Relaxed structures from a DFT study of the B20 CoSi(001) / 2.6 O atoms per nm² / B20 CoSi(001) junction

They can include metastable forms and reference structures, such as a clean host or a free molecule. Learned potentials proposed many of the starting structures, and made any amorphous part.

The stack (Co77O2Si77), relaxed in r2SCAN under constraints:
156
Lattice="8.7648 0 0 0 8.7648 0 0 0 34" pbc="T T F"
Si 0.047 0.868 6.547
Si 4.429 0.868 6.547
Co 0.915 3.106 6.5
Co 5.297 3.106 6.5
Si 0.047 5.25 6.547
Si 4.429 5.25 6.547
Co 0.915 7.488 6.5
Co 5.297 7.488 6.5
Co 2.191 0.915 7.415
Co 6.574 0.915 7.415
Si 3.059 3.059 7.368
Si 7.441 3.059 7.368
Co 2.191 5.297 7.415
Co 6.574 5.297 7.415
Si 3.059 7.441 7.368
Si 7.441 7.441 7.368
Co 0 0 8.691
Co 4.382 0 8.691
Si 0.868 2.238 8.738
Si 5.25 2.238 8.738
Co 0 4.382 8.691
Co 4.382 4.382 8.691
Si 0.868 6.621 8.738
Si 5.25 6.621 8.738
Si 2.238 0.047 9.559
Si 6.621 0.047 9.559
Co 3.106 2.191 9.606
Co 7.488 2.191 9.606
Si 2.238 4.429 9.559
Si 6.621 4.429 9.559
Co 3.106 6.574 9.606
Co 7.488 6.574 9.606
Si 0.051 0.864 10.922
Si 4.424 0.861 10.933
Co 0.917 3.102 10.881
Co 5.291 3.107 10.887
Si 4.427 5.246 10.94
Si 0.051 5.252 10.936
Co 0.92 7.479 10.888
Co 5.299 7.48 10.881
Si 7.435 3.06 11.748
Co 2.189 0.9 11.807
Co 6.557 0.925 11.795
Si 3.042 3.054 11.763
Co 2.19 5.293 11.789
Co 6.574 5.294 11.805
Si 3.051 7.433 11.751
Si 7.436 7.429 11.753
Co 8.741 4.375 13.048
Co 8.737 8.76 13.022
Si 0.861 2.228 13.108
Si 5.24 2.244 13.13
Co 4.344 4.372 13.073
Si 5.254 6.61 13.13
Co 4.384 8.74 13.067
Si 0.856 6.583 13.198
Si 6.635 0.046 13.938
Co 3.112 6.551 13.943
Co 3.102 2.171 13.99
Co 7.484 2.197 13.971
Si 2.165 4.502 14.003
Si 6.661 4.478 13.998
Co 7.498 6.568 13.985
Si 2.268 8.75 13.978
Co 0.933 3.059 15.207
Co 5.298 3.133 15.242
Co 5.378 7.493 15.242
Co 0.851 7.61 15.226
Si 4.392 0.818 15.318
Si 0.028 0.884 15.281
Si 4.394 5.293 15.306
Co 2.148 0.955 16.134
Si 3.037 3.015 16.132
Si 7.476 3.129 16.074
Si 7.51 7.347 16.134
Co 6.577 0.956 16.164
Co 6.497 5.349 16.218
O 1.477 5.551 17.16
Co 0.004 0.002 17.399
Co 4.443 0.075 17.41
Co 4.371 4.318 17.392
Co 8.699 4.353 17.446
Si 1.59 7.23 17.42
O 3.24 7.332 17.417
Si 0.921 2.24 17.48
Si 5.219 2.209 17.518
Si 4.84 6.602 17.453
Si 2.307 4.503 18.239
Si 6.636 0.043 18.269
Si 6.609 4.465 18.293
Co 7.52 2.209 18.352
Co 7.469 6.578 18.369
Si 4.304 0.918 19.537
Co 0.983 3.139 19.544
Si 0.123 0.869 19.593
Co 5.283 3.129 19.584
Si 0.059 5.301 19.634
Si 4.369 5.313 19.563
Co 0.882 7.524 19.608
Co 5.284 7.502 19.562
Si 3.043 7.46 20.338
Si 3.092 2.999 20.395
Co 6.531 0.94 20.487
Si 7.44 3.076 20.454
Co 2.214 5.327 20.455
Co 6.538 5.328 20.513
Si 7.428 7.474 20.452
Co 2.194 0.926 20.556
Co 4.368 0.005 21.763
Co 8.748 0.027 21.776
Si 5.23 2.248 21.806
Si 0.861 2.258 21.804
Co 0.002 4.397 21.755
Co 4.356 4.392 21.753
Si 0.866 6.645 21.794
Si 5.22 6.639 21.807
Si 2.237 0.044 22.635
Si 6.601 0.064 22.622
Si 2.231 4.436 22.617
Si 6.607 4.444 22.629
Co 3.103 2.201 22.688
Co 7.478 2.205 22.674
Co 3.095 6.58 22.677
Co 7.483 6.589 22.68
Si 0.037 0.875 24.003
Si 4.419 0.875 24.003
Co 0.904 3.113 23.956
Co 5.287 3.113 23.956
Si 0.037 5.257 24.003
Si 4.419 5.257 24.003
Co 0.904 7.495 23.956
Co 5.287 7.495 23.956
Si 3.048 3.066 24.823
Si 7.431 3.066 24.823
Si 3.048 7.448 24.823
Si 7.431 7.448 24.823
Co 2.181 0.922 24.871
Co 6.563 0.922 24.871
Co 2.181 5.304 24.871
Co 6.563 5.304 24.871
Co 4.372 0.007 26.147
Co 8.754 0.007 26.147
Co 4.372 4.389 26.147
Co 8.754 4.389 26.147
Si 0.857 2.245 26.194
Si 5.239 2.245 26.194
Si 0.857 6.628 26.194
Si 5.239 6.628 26.194
Si 2.228 0.054 27.015
Si 6.61 0.054 27.015
Si 2.228 4.437 27.015
Si 6.61 4.437 27.015
Co 3.095 2.198 27.062
Co 7.478 2.198 27.062
Co 3.095 6.581 27.062
Co 7.478 6.581 27.062

The stack (Co79O2Si79, net moment 3.4 μB), relaxed in r2SCAN under constraints:
160
Lattice="8.7648 0 0 0 8.7648 0 0 0 34" pbc="T T F"
Si 0.047 0.868 6.547
Si 4.429 0.868 6.547
Co 0.915 3.106 6.5
Co 5.297 3.106 6.5
Si 0.047 5.25 6.547
Si 4.429 5.25 6.547
Co 0.915 7.488 6.5
Co 5.297 7.488 6.5
Co 2.191 0.915 7.415
Co 6.574 0.915 7.415
Si 3.059 3.059 7.368
Si 7.441 3.059 7.368
Co 2.191 5.297 7.415
Co 6.574 5.297 7.415
Si 3.059 7.441 7.368
Si 7.441 7.441 7.368
Co 0 0 8.691
Co 4.382 0 8.691
Si 0.868 2.238 8.738
Si 5.25 2.238 8.738
Co 0 4.382 8.691
Co 4.382 4.382 8.691
Si 0.868 6.621 8.738
Si 5.25 6.621 8.738
Si 2.238 0.047 9.559
Si 6.621 0.047 9.559
Co 3.106 2.191 9.606
Co 7.488 2.191 9.606
Si 2.238 4.429 9.559
Si 6.621 4.429 9.559
Co 3.106 6.574 9.606
Co 7.488 6.574 9.606
Co 0.928 3.105 10.873
Co 5.29 3.114 10.896
Si 0.055 5.266 10.916
Co 0.921 7.483 10.902
Co 5.3 7.489 10.899
Si 0.055 0.867 10.956
Si 4.432 0.865 10.955
Si 4.423 5.255 10.959
Si 7.434 3.048 11.748
Co 2.186 0.909 11.802
Co 6.586 0.918 11.815
Si 3.073 3.049 11.756
Co 2.183 5.304 11.795
Co 6.565 5.319 11.812
Si 3.042 7.436 11.789
Si 7.455 7.442 11.77
Co 8.748 4.373 12.966
Si 5.271 2.257 13.133
Co 4.349 4.395 13.123
Co 0.012 8.743 13.109
Co 4.394 8.742 13.085
Si 0.897 2.281 13.17
Si 5.241 6.619 13.158
Si 0.857 6.539 13.267
Si 2.137 4.321 13.879
Si 2.242 0.057 13.963
Si 6.641 0.061 13.96
Co 3.153 2.114 13.951
Co 7.525 2.188 14.03
Si 6.655 4.459 13.951
Co 7.483 6.595 14.009
Co 3.091 6.557 14.072
Si 4.466 0.893 15.341
Co 5.305 3.149 15.298
Co 5.348 7.533 15.299
Co 0.945 7.567 15.313
Si 0.099 0.923 15.355
Si 4.473 5.317 15.373
O 1.871 4.015 15.513
O 8.248 4.459 15.993
Si 3.111 3.017 16.139
Si 7.443 3.033 16.148
Co 6.598 0.943 16.228
Co 6.565 5.413 16.22
Si 7.526 7.473 16.157
Si 3.121 7.564 16.181
Co 2.194 0.975 16.258
Co 2.306 5.565 16.461
Co 0.043 0.08 17.541
Co 4.435 0.082 17.529
Co 4.411 4.427 17.517
Si 5.308 2.312 17.572
Si 0.862 6.716 17.602
Si 5.305 6.703 17.583
Si 0.933 2.277 17.682
Co 0.147 4.452 17.754
Si 2.297 0.114 18.421
Si 6.673 0.127 18.394
Co 3.147 2.277 18.441
Co 7.524 2.305 18.417
Si 6.649 4.52 18.441
Si 2.324 4.525 18.492
Co 7.513 6.645 18.475
Co 3.224 6.672 18.509
Co 5.338 3.181 19.74
Co 5.358 7.591 19.741
Si 0.082 0.951 19.792
Si 4.474 0.956 19.785
Co 0.964 3.168 19.798
Si 4.492 5.329 19.81
Si 0.11 5.357 19.841
Co 0.961 7.585 19.751
Co 6.626 1.007 20.648
Si 3.121 3.137 20.624
Si 7.49 3.148 20.618
Si 3.108 7.538 20.631
Si 7.49 7.53 20.621
Co 2.243 1.005 20.663
Co 2.259 5.385 20.694
Co 6.619 5.385 20.68
Co 4.436 0.091 21.946
Co 0.048 0.087 21.951
Si 0.913 2.317 22.005
Si 5.302 2.32 21.991
Co 0.047 4.469 21.962
Co 4.437 4.463 21.956
Si 0.918 6.711 21.997
Si 5.299 6.71 21.996
Si 2.289 0.136 22.81
Si 6.669 0.136 22.806
Si 2.293 4.515 22.819
Si 6.672 4.516 22.816
Co 3.156 2.277 22.866
Co 7.53 2.277 22.865
Co 3.157 6.667 22.867
Co 7.534 6.664 22.865
Si 0.097 0.957 24.2
Si 4.48 0.957 24.2
Co 0.965 3.195 24.152
Co 5.347 3.195 24.152
Si 0.097 5.339 24.2
Si 4.48 5.339 24.2
Co 0.965 7.578 24.152
Co 5.347 7.578 24.152
Si 3.109 3.148 25.02
Si 7.491 3.148 25.02
Si 3.109 7.531 25.02
Si 7.491 7.531 25.02
Co 2.241 1.004 25.067
Co 6.624 1.004 25.067
Co 2.241 5.387 25.067
Co 6.624 5.387 25.067
Co 0.05 0.09 26.344
Co 4.432 0.09 26.344
Co 0.05 4.472 26.344
Co 4.432 4.472 26.344
Si 0.918 2.328 26.391
Si 5.3 2.328 26.391
Si 0.918 6.71 26.391
Si 5.3 6.71 26.391
Si 2.288 0.137 27.211
Si 6.671 0.137 27.211
Si 2.288 4.519 27.211
Si 6.671 4.519 27.211
Co 3.156 2.281 27.258
Co 7.538 2.281 27.258
Co 3.156 6.663 27.258
Co 7.538 6.663 27.258

The stack (Co79O2Si79, net moment 4.6 μB), relaxed in r2SCAN under constraints:
160
Lattice="8.7648 0 0 0 8.7648 0 0 0 34" pbc="T T F"
Si 0.047 0.868 6.547
Si 4.429 0.868 6.547
Co 0.915 3.106 6.5
Co 5.297 3.106 6.5
Si 0.047 5.25 6.547
Si 4.429 5.25 6.547
Co 0.915 7.488 6.5
Co 5.297 7.488 6.5
Co 2.191 0.915 7.415
Co 6.574 0.915 7.415
Si 3.059 3.059 7.368
Si 7.441 3.059 7.368
Co 2.191 5.297 7.415
Co 6.574 5.297 7.415
Si 3.059 7.441 7.368
Si 7.441 7.441 7.368
Co 0 0 8.691
Co 4.382 0 8.691
Si 0.868 2.238 8.738
Si 5.25 2.238 8.738
Co 0 4.382 8.691
Co 4.382 4.382 8.691
Si 0.868 6.621 8.738
Si 5.25 6.621 8.738
Si 2.238 0.047 9.559
Si 6.621 0.047 9.559
Co 3.106 2.191 9.606
Co 7.488 2.191 9.606
Si 2.238 4.429 9.559
Si 6.621 4.429 9.559
Co 3.106 6.574 9.606
Co 7.488 6.574 9.606
Co 0.926 3.103 10.872
Co 5.293 3.115 10.892
Si 0.049 5.261 10.919
Co 0.916 7.483 10.898
Co 5.302 7.49 10.9
Si 0.05 0.868 10.955
Si 4.429 0.867 10.952
Si 4.434 5.257 10.958
Si 3.078 3.051 11.746
Co 2.177 0.914 11.802
Co 6.577 0.911 11.813
Si 7.431 3.05 11.76
Co 2.184 5.309 11.776
Co 6.576 5.311 11.834
Si 3.04 7.443 11.78
Si 7.45 7.43 11.775
Co 8.763 4.367 12.978
Si 5.27 2.273 13.129
Co 4.363 4.406 13.114
Co 4.393 8.745 13.08
Co 8.753 8.732 13.103
Si 0.886 2.275 13.197
Si 0.859 6.54 13.244
Si 5.253 6.617 13.16
Si 2.165 4.322 13.819
Co 3.138 2.115 13.931
Si 2.226 0.06 13.957
Si 6.622 0.067 13.966
Co 7.49 2.193 14.006
Si 6.726 4.455 14.037
Co 3.096 6.599 14.045
Co 7.499 6.576 14.043
Si 0.034 0.862 15.321
Si 4.446 0.904 15.332
Co 5.234 3.172 15.293
Co 0.917 7.548 15.292
Co 5.336 7.54 15.297
Si 4.446 5.341 15.361
O 1.986 4.138 15.461
Si 3.083 3.013 16.108
Co 2.172 0.944 16.227
Co 6.56 1.009 16.229
Si 7.31 3.158 16.204
Si 7.489 7.432 16.169
Si 3.104 7.602 16.154
Co 6.503 5.37 16.26
O 0.196 3.276 16.412
Co 2.286 5.647 16.458
Co 4.365 0.115 17.543
Co 8.721 0.115 17.52
Co 4.334 4.465 17.518
Si 0.79 2.252 17.637
Si 5.22 2.325 17.589
Si 5.227 6.728 17.574
Si 0.809 6.77 17.592
Co 8.698 4.671 17.717
Si 2.217 0.149 18.411
Si 6.585 0.16 18.392
Co 2.997 2.348 18.366
Si 6.544 4.537 18.419
Co 7.391 2.291 18.538
Si 2.206 4.597 18.467
Co 3.151 6.722 18.516
Co 7.416 6.691 18.484
Co 0.855 3.22 19.735
Co 5.217 3.219 19.74
Co 0.862 7.637 19.748
Co 5.258 7.636 19.732
Si 4.36 1.011 19.773
Si 8.742 0.985 19.813
Si 4.386 5.363 19.807
Si 0.002 5.405 19.851
Co 2.143 1.051 20.647
Si 3.002 3.184 20.598
Si 7.377 3.192 20.627
Si 3.001 7.582 20.63
Si 7.386 7.574 20.628
Co 6.498 1.028 20.681
Co 2.15 5.428 20.684
Co 6.508 5.432 20.675
Co 4.325 0.13 21.94
Co 4.327 4.504 21.95
Co 8.715 0.127 21.958
Si 0.81 2.365 21.986
Si 5.189 2.365 21.989
Co 8.707 4.51 21.957
Si 0.815 6.752 21.995
Si 5.192 6.751 21.997
Si 2.182 0.181 22.805
Si 6.565 0.175 22.812
Si 2.187 4.555 22.813
Si 6.564 4.558 22.813
Co 3.046 2.32 22.859
Co 7.429 2.322 22.86
Co 3.049 6.708 22.862
Co 7.43 6.704 22.863
Co 0.858 3.236 24.148
Co 5.24 3.236 24.148
Co 0.858 7.618 24.148
Co 5.24 7.618 24.148
Si 4.372 0.998 24.195
Si 8.755 0.998 24.195
Si 4.372 5.38 24.195
Si 8.755 5.38 24.195
Si 3.002 3.189 25.016
Si 7.384 3.189 25.016
Si 3.002 7.571 25.016
Si 7.384 7.571 25.016
Co 2.134 1.045 25.063
Co 6.516 1.045 25.063
Co 2.134 5.427 25.063
Co 6.516 5.427 25.063
Co 4.325 0.13 26.339
Co 8.708 0.13 26.339
Co 4.325 4.513 26.339
Co 8.708 4.513 26.339
Si 0.81 2.369 26.386
Si 5.193 2.369 26.386
Si 0.81 6.751 26.386
Si 5.193 6.751 26.386
Si 2.181 0.177 27.207
Si 6.564 0.177 27.207
Si 2.181 4.56 27.207
Si 6.564 4.56 27.207
Co 3.049 2.321 27.254
Co 7.431 2.321 27.254
Co 3.049 6.704 27.254
Co 7.431 6.704 27.254

The stack (Co79O2Si79, net moment 3.4 μB), relaxed in r2SCAN under constraints:
160
Lattice="8.7648 0 0 0 8.7648 0 0 0 34" pbc="T T F"
Si 0.047 0.868 6.547
Si 4.429 0.868 6.547
Co 0.915 3.106 6.5
Co 5.297 3.106 6.5
Si 0.047 5.25 6.547
Si 4.429 5.25 6.547
Co 0.915 7.488 6.5
Co 5.297 7.488 6.5
Co 2.191 0.915 7.415
Co 6.574 0.915 7.415
Si 3.059 3.059 7.368
Si 7.441 3.059 7.368
Co 2.191 5.297 7.415
Co 6.574 5.297 7.415
Si 3.059 7.441 7.368
Si 7.441 7.441 7.368
Co 0 0 8.691
Co 4.382 0 8.691
Si 0.868 2.238 8.738
Si 5.25 2.238 8.738
Co 0 4.382 8.691
Co 4.382 4.382 8.691
Si 0.868 6.621 8.738
Si 5.25 6.621 8.738
Si 2.238 0.047 9.559
Si 6.621 0.047 9.559
Co 3.106 2.191 9.606
Co 7.488 2.191 9.606
Si 2.238 4.429 9.559
Si 6.621 4.429 9.559
Co 3.106 6.574 9.606
Co 7.488 6.574 9.606
Si 0.043 0.87 10.946
Co 0.909 3.113 10.886
Co 5.311 3.105 10.869
Si 4.439 5.258 10.928
Co 0.917 7.491 10.893
Co 5.305 7.486 10.893
Si 4.435 0.869 10.954
Si 0.049 5.258 10.962
Co 2.186 0.9 11.794
Co 6.573 0.93 11.803
Si 3.045 3.043 11.758
Si 7.437 3.079 11.766
Co 2.194 5.294 11.823
Co 6.568 5.315 11.816
Si 3.067 7.432 11.774
Si 7.432 7.45 11.773
Co 4.404 4.327 12.986
Co 0.002 0.007 13.084
Si 0.883 2.251 13.122
Co 0.001 4.377 13.09
Si 0.892 6.627 13.143
Co 4.397 8.745 13.084
Si 5.284 2.272 13.186
Si 5.247 6.553 13.236
Si 2.241 0.044 13.952
Si 6.623 0.087 13.962
Co 3.112 2.147 13.964
Co 7.481 2.22 14.007
Si 2.393 4.425 14.034
Si 6.537 4.395 14.013
Co 3.104 6.592 14.003
Co 7.52 6.613 14.009
Si 4.415 0.844 15.306
Si 0.059 0.895 15.327
Co 0.934 3.12 15.253
Si 0.115 5.272 15.282
Co 0.946 7.525 15.295
Co 5.346 7.535 15.308
Co 4.526 5.088 15.365
Si 7.485 3.117 16.073
Co 6.791 5.391 16.08
Co 2.19 0.971 16.217
Co 6.567 0.951 16.198
O 4.653 3.19 16.2
Si 3.126 7.352 16.168
Si 7.484 7.538 16.154
Si 2.966 3.14 16.281
Co 2.121 5.314 16.26
O 5.324 5.094 17.362
Co 4.343 0.09 17.476
Co 8.744 0.088 17.51
Si 0.807 2.289 17.539
Co 8.725 4.434 17.515
Si 0.86 6.685 17.548
Si 5.269 6.787 17.546
Si 5.144 2.283 17.57
Co 7.355 2.329 18.336
Si 2.266 4.454 18.347
Si 2.196 0.099 18.359
Si 6.595 0.129 18.366
Si 6.61 4.534 18.421
Co 7.508 6.679 18.413
Co 3.027 2.239 18.474
Co 3.057 6.635 18.463
Si 8.74 0.963 19.726
Co 0.838 3.171 19.687
Co 5.223 3.181 19.722
Si 0.017 5.325 19.739
Co 0.865 7.579 19.705
Co 5.241 7.564 19.686
Si 4.366 0.935 19.77
Si 4.333 5.322 19.829
Co 2.114 0.99 20.63
Co 6.521 0.994 20.604
Si 2.995 3.139 20.573
Si 7.379 3.124 20.57
Co 2.124 5.369 20.636
Co 6.508 5.366 20.598
Si 2.99 7.528 20.581
Si 7.386 7.517 20.563
Co 4.326 0.066 21.91
Co 8.698 0.076 21.889
Si 0.799 2.317 21.939
Co 4.322 4.447 21.933
Co 8.696 4.458 21.893
Si 0.802 6.698 21.944
Si 5.191 6.692 21.944
Si 5.186 2.299 21.952
Si 2.174 0.122 22.763
Si 6.561 0.119 22.757
Co 3.039 2.265 22.817
Co 7.423 2.263 22.816
Si 2.17 4.502 22.767
Si 6.561 4.501 22.76
Co 3.04 6.649 22.816
Co 7.42 6.647 22.808
Si 4.366 0.942 24.148
Si 8.749 0.942 24.148
Co 0.851 3.18 24.101
Co 5.234 3.18 24.101
Si 4.366 5.324 24.148
Si 8.749 5.324 24.148
Co 0.851 7.563 24.101
Co 5.234 7.563 24.101
Co 2.128 0.989 25.016
Co 6.51 0.989 25.016
Si 2.996 3.133 24.969
Si 7.378 3.133 24.969
Co 2.128 5.371 25.016
Co 6.51 5.371 25.016
Si 2.996 7.516 24.969
Si 7.378 7.516 24.969
Co 4.319 0.074 26.292
Co 8.702 0.074 26.292
Si 0.804 2.313 26.34
Si 5.187 2.313 26.34
Co 4.319 4.457 26.292
Co 8.702 4.457 26.292
Si 0.804 6.695 26.34
Si 5.187 6.695 26.34
Si 2.175 0.122 27.16
Si 6.557 0.122 27.16
Co 3.043 2.266 27.207
Co 7.425 2.266 27.207
Si 2.175 4.504 27.16
Si 6.557 4.504 27.16
Co 3.043 6.648 27.207
Co 7.425 6.648 27.207

One of the parted halves (Co39O2Si39), relaxed in r2SCAN with the first 32 atoms held:
80
Lattice="8.7648 0 0 0 8.7648 0 0 0 34" pbc="T T F"
Si 4.366 0.942 24.148
Si 8.749 0.942 24.148
Co 0.851 3.18 24.101
Co 5.234 3.18 24.101
Si 4.366 5.324 24.148
Si 8.749 5.324 24.148
Co 0.851 7.563 24.101
Co 5.234 7.563 24.101
Co 2.128 0.989 25.016
Co 6.51 0.989 25.016
Si 2.996 3.133 24.969
Si 7.378 3.133 24.969
Co 2.128 5.371 25.016
Co 6.51 5.371 25.016
Si 2.996 7.516 24.969
Si 7.378 7.516 24.969
Co 4.319 0.074 26.292
Co 8.702 0.074 26.292
Si 0.804 2.313 26.34
Si 5.187 2.313 26.34
Co 4.319 4.457 26.292
Co 8.702 4.457 26.292
Si 0.804 6.695 26.34
Si 5.187 6.695 26.34
Si 2.175 0.122 27.16
Si 6.557 0.122 27.16
Co 3.043 2.266 27.207
Co 7.425 2.266 27.207
Si 2.175 4.504 27.16
Si 6.557 4.504 27.16
Co 3.043 6.648 27.207
Co 7.425 6.648 27.207
O 4.168 1.739 16.752
O 5.59 4.109 16.802
Si 5.317 2.62 17.489
Si 0.736 2.206 17.638
Si 0.816 6.634 17.645
Co 8.681 0.043 17.684
Co 4.212 0.086 17.736
Co 0.07 4.42 17.66
Si 6.612 4.578 18.08
Si 2.065 0.09 18.304
Si 6.497 0.066 18.291
Co 2.993 2.273 18.397
Si 2.228 4.514 18.362
Co 7.355 2.257 18.47
Co 7.478 6.593 18.504
Co 2.97 6.674 18.555
Co 5.237 3.218 19.694
Si 4.394 5.346 19.667
Co 5.226 7.525 19.712
Si 8.718 0.936 19.778
Si 4.374 0.96 19.758
Co 0.86 3.146 19.756
Si 0.011 5.309 19.768
Co 0.856 7.571 19.808
Si 3.018 3.149 20.538
Co 2.119 1.006 20.643
Co 6.482 0.995 20.645
Si 7.364 3.149 20.567
Co 6.486 5.374 20.611
Si 3.001 7.533 20.597
Si 7.358 7.517 20.565
Co 2.111 5.373 20.662
Co 4.318 0.088 21.91
Co 8.688 0.078 21.925
Co 4.334 4.459 21.885
Co 8.695 4.458 21.92
Si 5.183 6.701 21.936
Si 0.797 2.315 21.96
Si 5.186 2.324 21.955
Si 0.797 6.695 21.976
Si 2.173 0.129 22.775
Si 6.554 0.123 22.777
Co 3.047 2.274 22.814
Co 7.422 2.272 22.821
Si 2.188 4.501 22.775
Si 6.555 4.509 22.765
Co 3.05 6.65 22.822
Co 7.417 6.651 22.821

One of the parted halves (Co40OSi40), relaxed in r2SCAN with the first 32 atoms held:
81
Lattice="8.7648 0 0 0 8.7648 0 0 0 34" pbc="T T F"
Si 0.047 0.868 6.547
Si 4.429 0.868 6.547
Co 0.915 3.106 6.5
Co 5.297 3.106 6.5
Si 0.047 5.25 6.547
Si 4.429 5.25 6.547
Co 0.915 7.488 6.5
Co 5.297 7.488 6.5
Co 2.191 0.915 7.415
Co 6.574 0.915 7.415
Si 3.059 3.059 7.368
Si 7.441 3.059 7.368
Co 2.191 5.297 7.415
Co 6.574 5.297 7.415
Si 3.059 7.441 7.368
Si 7.441 7.441 7.368
Co 0 0 8.691
Co 4.382 0 8.691
Si 0.868 2.238 8.738
Si 5.25 2.238 8.738
Co 0 4.382 8.691
Co 4.382 4.382 8.691
Si 0.868 6.621 8.738
Si 5.25 6.621 8.738
Si 2.238 0.047 9.559
Si 6.621 0.047 9.559
Co 3.106 2.191 9.606
Co 7.488 2.191 9.606
Si 2.238 4.429 9.559
Si 6.621 4.429 9.559
Co 3.106 6.574 9.606
Co 7.488 6.574 9.606
Si 0.049 0.865 10.937
Si 4.431 0.862 10.931
Co 0.913 3.099 10.884
Co 5.3 3.102 10.887
Si 0.049 5.247 10.932
Si 4.435 5.248 10.937
Co 0.912 7.482 10.894
Co 5.304 7.48 10.891
Si 3.052 3.064 11.742
Si 7.439 3.052 11.749
Si 3.057 7.443 11.743
Co 2.189 0.919 11.789
Co 6.575 0.907 11.792
Co 2.192 5.297 11.78
Co 6.581 5.299 11.812
Si 7.447 7.433 11.765
Co 8.742 0.006 13.079
Si 5.248 2.224 13.122
Co 4.367 4.373 13.068
Co 8.741 4.376 13.055
Si 0.857 6.603 13.143
Si 5.266 6.607 13.148
Co 4.378 8.755 13.065
Si 0.868 2.245 13.162
Si 6.614 0.043 13.944
Si 2.245 0.069 13.929
Co 3.108 2.218 13.947
Si 2.214 4.449 13.935
Co 3.125 6.597 13.944
Co 7.498 2.195 13.965
Si 6.633 4.412 13.973
Co 7.514 6.541 14.033
Co 5.238 3.082 15.221
Co 0.91 7.543 15.204
Co 0.835 3.192 15.293
Co 5.281 7.483 15.253
Si 4.42 0.867 15.436
Si 4.401 5.242 15.398
Si 0.03 0.909 15.499
Si 0.016 5.384 15.766
Co 2.227 0.976 16.02
Co 2.241 5.359 16.011
Co 6.591 0.911 16.055
Si 7.38 3.076 16.105
Si 3.015 3.166 16.058
Co 6.485 5.182 16.126
Si 3.044 7.551 16.055
Si 7.436 7.563 16.133
O 7.846 6.186 17.109

One of the parted halves (Co40OSi39), relaxed in r2SCAN with the first 32 atoms held:
80
Lattice="8.7648 0 0 0 8.7648 0 0 0 34" pbc="T T F"
Si 0.047 0.868 6.547
Si 4.429 0.868 6.547
Co 0.915 3.106 6.5
Co 5.297 3.106 6.5
Si 0.047 5.25 6.547
Si 4.429 5.25 6.547
Co 0.915 7.488 6.5
Co 5.297 7.488 6.5
Co 2.191 0.915 7.415
Co 6.574 0.915 7.415
Si 3.059 3.059 7.368
Si 7.441 3.059 7.368
Co 2.191 5.297 7.415
Co 6.574 5.297 7.415
Si 3.059 7.441 7.368
Si 7.441 7.441 7.368
Co 0 0 8.691
Co 4.382 0 8.691
Si 0.868 2.238 8.738
Si 5.25 2.238 8.738
Co 0 4.382 8.691
Co 4.382 4.382 8.691
Si 0.868 6.621 8.738
Si 5.25 6.621 8.738
Si 2.238 0.047 9.559
Si 6.621 0.047 9.559
Co 3.106 2.191 9.606
Co 7.488 2.191 9.606
Si 2.238 4.429 9.559
Si 6.621 4.429 9.559
Co 3.106 6.574 9.606
Co 7.488 6.574 9.606
Si 0.047 0.862 10.927
Si 4.428 0.859 10.929
Co 0.915 3.106 10.886
Co 5.301 3.103 10.883
Si 0.046 5.247 10.946
Si 4.432 5.25 10.933
Co 0.921 7.477 10.892
Co 5.299 7.474 10.896
Si 3.055 3.055 11.743
Si 7.436 3.061 11.749
Co 2.187 0.911 11.787
Co 6.567 0.914 11.783
Co 2.191 5.294 11.817
Co 6.572 5.297 11.795
Si 3.06 7.426 11.765
Si 7.434 7.434 11.754
Co 4.353 4.375 13.049
Co 8.75 0.002 13.05
Si 0.865 2.235 13.128
Si 5.244 2.232 13.125
Co 8.726 4.373 13.085
Si 0.865 6.605 13.146
Co 4.35 8.764 13.055
Si 5.22 6.574 13.196
Si 2.217 0.035 13.931
Si 6.627 0.061 13.921
Co 3.114 2.182 13.939
Co 7.5 2.198 13.954
Si 2.283 4.438 13.992
Si 6.554 4.442 13.964
Co 3.097 6.577 14.002
Co 7.5 6.573 13.958
Co 0.877 3.121 15.226
Co 5.233 3.052 15.226
Co 0.87 7.49 15.234
Co 5.307 7.599 15.193
Si 0.032 0.873 15.461
Si 4.41 0.888 15.495
Si 0.018 5.248 15.492
Co 2.202 0.937 16.01
Co 6.615 0.966 16.028
Co 6.633 5.319 16.023
Si 3.055 3.096 16.059
Si 7.388 3.141 16.065
Co 2.173 5.231 16.13
Si 7.428 7.544 16.06
Si 3.107 7.58 16.101
O 3.072 6.391 17.213
